Relaxed surfaces of BaIr3B2 (P6/mmm)

Miller indices refer to the conventional cell with roughly a = 5.8 Å, c = 2.9 Å. A slab's termination, or an adsorbate's site, needn't be the most stable one. Unless it was free, the lattice is the bulk crystal's, which may come from another functional.

A (10-11) slab (12 B, 6 Ba and 18 Ir atoms), relaxed in RPBE:
36
Lattice="6.5576 0 0 1.352 10.4618 0 0 0 23.4986" pbc="T T F"
Ba 0.947 0.829 8.249
Ba 5.352 5.625 8.263
Ir 3.392 8.231 8.394
B 1.607 4.06 8.545
B 5.285 9.038 8.527
Ir 2.16 5.896 9.198
Ir 3.351 3.214 9.298
Ir 7.204 8.627 9.284
Ir 4.487 0.62 9.359
B 5.347 2.547 9.933
B 2.583 7.924 10.21
Ir 0.627 3.557 10.331
Ir 4.674 8.865 10.709
B 2.764 4.632 10.786
B 6.648 9.84 10.924
Ir 4.719 3.968 11.648
Ba 2.704 1.345 11.749
Ir 5.983 1.345 11.749
Ir 3.38 6.576 11.749
Ba 6.659 6.576 11.749
Ir 2.041 9.185 11.851
B 6.669 3.313 12.574
B 3.996 8.52 12.712
Ir 2.086 4.288 12.79
Ir 6.133 9.596 13.167
B 4.177 5.229 13.289
B 0.061 0.144 13.566
Ir 0.921 2.071 14.14
Ir 6.114 4.526 14.215
Ir 3.409 9.939 14.2
Ir 4.6 7.257 14.301
B 1.475 4.114 14.971
B 5.152 9.093 14.954
Ir 3.368 4.922 15.105
Ba 4.461 1.862 15.25
Ba 1.408 7.528 15.236

A (10-11) slab with H added as an adsorbate (12 B, 6 Ba, 1 H and 18 Ir atoms), relaxed in RPBE with the first 21 atoms held:
37
Lattice="6.5576 0 0 1.352 10.4618 0 0 0 23.4986" pbc="T T F"
Ba 0.947 0.829 6.999
Ba 5.352 5.625 7.013
Ir 3.392 8.231 7.144
B 1.607 4.06 7.295
B 5.285 9.038 7.277
Ir 2.16 5.896 7.948
Ir 3.351 3.214 8.048
Ir 7.204 8.627 8.034
Ir 4.487 0.62 8.109
B 5.347 2.547 8.683
B 2.583 7.924 8.96
Ir 0.627 3.557 9.081
B 2.764 4.632 9.536
Ir 4.674 8.865 9.459
B 6.648 9.84 9.674
Ir 4.719 3.968 10.398
Ba 2.704 1.345 10.499
Ir 5.983 1.345 10.499
Ir 3.38 6.576 10.499
Ba 6.659 6.576 10.499
Ir 2.041 9.185 10.601
B 6.66 3.326 11.295
Ir 2.083 4.288 11.544
B 3.982 8.509 11.45
Ir 6.113 9.588 11.919
B 4.177 5.223 12.044
B 0.045 0.146 12.267
Ir 0.924 2.051 12.918
Ir 6.125 4.511 12.949
Ir 4.57 7.264 13.05
Ir 3.378 9.935 12.987
B 1.483 4.129 13.731
B 5.165 9.076 13.698
Ir 3.375 4.932 13.865
H 1.917 0.992 14.009
Ba 4.494 1.88 14.01
Ba 1.377 7.508 14.005

A (10-11) slab with H added as an adsorbate (12 B, 6 Ba, 1 H and 18 Ir atoms), relaxed in RPBE with the first 21 atoms held:
37
Lattice="6.5576 0 0 1.352 10.4618 0 0 0 23.4986" pbc="T T F"
Ba 0.947 0.829 6.999
Ba 5.352 5.625 7.013
Ir 3.392 8.231 7.144
B 1.607 4.06 7.295
B 5.285 9.038 7.277
Ir 2.16 5.896 7.948
Ir 3.351 3.214 8.048
Ir 7.204 8.627 8.034
Ir 4.487 0.62 8.109
B 5.347 2.547 8.683
B 2.583 7.924 8.96
Ir 0.627 3.557 9.081
B 2.764 4.632 9.536
Ir 4.674 8.865 9.459
B 6.648 9.84 9.674
Ir 4.719 3.968 10.398
Ba 2.704 1.345 10.499
Ir 5.983 1.345 10.499
Ir 3.38 6.576 10.499
Ba 6.659 6.576 10.499
Ir 2.041 9.185 10.601
B 6.666 3.287 11.319
B 3.994 8.529 11.456
Ir 2.061 4.295 11.557
Ir 6.133 9.589 11.917
B 4.162 5.218 12.025
B 0.064 0.145 12.317
Ir 0.93 2.062 12.892
Ir 6.099 4.513 13.009
Ir 4.574 7.264 13.029
Ir 3.395 9.915 12.964
B 1.472 4.141 13.721
B 5.155 9.093 13.702
Ir 3.397 4.885 13.861
Ba 4.472 1.78 14.016
Ba 1.397 7.489 13.995
H 5.101 4.626 14.523

A (10-11) slab with H added as an adsorbate (12 B, 6 Ba, 1 H and 18 Ir atoms), relaxed in RPBE with the first 21 atoms held:
37
Lattice="6.5576 0 0 1.352 10.4618 0 0 0 23.4986" pbc="T T F"
Ba 0.947 0.829 6.999
Ba 5.352 5.625 7.013
Ir 3.392 8.231 7.144
B 1.607 4.06 7.295
B 5.285 9.038 7.277
Ir 2.16 5.896 7.948
Ir 3.351 3.214 8.048
Ir 7.204 8.627 8.034
Ir 4.487 0.62 8.109
B 5.347 2.547 8.683
B 2.583 7.924 8.96
Ir 0.627 3.557 9.081
B 2.764 4.632 9.536
Ir 4.674 8.865 9.459
B 6.648 9.84 9.674
Ir 4.719 3.968 10.398
Ba 2.704 1.345 10.499
Ir 5.983 1.345 10.499
Ir 3.38 6.576 10.499
Ba 6.659 6.576 10.499
Ir 2.041 9.185 10.601
B 6.674 3.31 11.302
Ir 2.111 4.302 11.545
B 3.995 8.537 11.461
Ir 6.126 9.597 11.914
B 4.165 5.143 12.088
B 0.042 0.15 12.324
Ir 0.913 2.077 12.873
Ir 6.136 4.539 12.906
Ir 4.512 7.218 13.028
Ir 3.365 9.929 12.962
B 5.118 9.07 13.652
B 1.471 4.08 13.756
Ba 4.411 1.9 14.022
Ir 3.283 4.95 13.966
Ba 1.358 7.524 14.079
H 3.783 4.455 15.456
